Relaxed structures from a DFT study of these cases:
- solid SbF3; molecular crystal, 2 formula units per primitive cell
- gaseous SbF3; 2 formula units per primitive cell

They can include metastable forms, forms that only their symmetry keeps from distorting, and reference structures, such as a clean host or a free molecule. Many lattices were held, and may come from another functional.

The crystal (SbF3), relaxed in rev-vdW-DF2 with the lattice free:
{"group": "Ama2", "cell": {"a": 7.149, "b": 7.354, "c": 4.849}, "sites": [["F", "4b", 0.25, 0.4644, 0.8381], ["F", "8c", 0.0667, 0.305, 0.2691], ["Sb", "4b", 0.25, 0.2095, 0.9911]]}

A free molecule (3 F and 1 Sb atoms), relaxed in rev-vdW-DF2:
4
pbc="F F F"
F 1.36 0.468 -0.807
F -0.946 -1.157 -0.698
F -0.738 1.112 0.969
Sb 0.324 -0.424 0.536
